Relaxed surfaces of SLi4Se2Cs2 (I4/mmm)

Miller indices refer to the conventional cell with roughly a = 4.4 Å, c = 22.5 Å. A slab's termination, or an adsorbate's site, needn't be the most stable one. Unless it was free, the lattice is the bulk crystal's, which may come from another functional.

A (001) slab (2 Cs, 4 Li, 1 S and 2 Se atoms), relaxed in r2SCAN:
9
Lattice="4.3936 0 0 0 4.3936 0 0 0 25.0263" pbc="T T F"
Cs 0 0 8.154
Se 2.197 2.197 9.724
Li 2.197 0 11.148
Li 0 2.197 11.148
S 0 0 12.513
Li 2.197 0 13.879
Li 0 2.197 13.879
Se 2.197 2.197 15.302
Cs 0 0 16.872

A (001) slab (4 Cs, 8 Li, 2 S and 4 Se atoms), relaxed in r2SCAN with the first 10 atoms held:
18
Lattice="4.3936 0 0 0 4.3936 0 0 0 36.513" pbc="T T F"
S 0 0 12.513
Li 2.197 0 13.875
Li 0 2.197 13.875
Se 2.197 2.197 15.304
Cs 0 0 16.836
Cs 2.197 2.197 19.677
Se 0 0 21.209
Li 2.197 0 22.638
Li 0 2.197 22.638
S 2.197 2.197 24
Cs 0 0 8.154
Se 2.197 2.197 9.724
Li 2.197 0 11.148
Li 0 2.197 11.148
Li 2.197 0 25.366
Li 0 2.197 25.366
Se 0 0 26.789
Cs 2.197 2.197 28.359
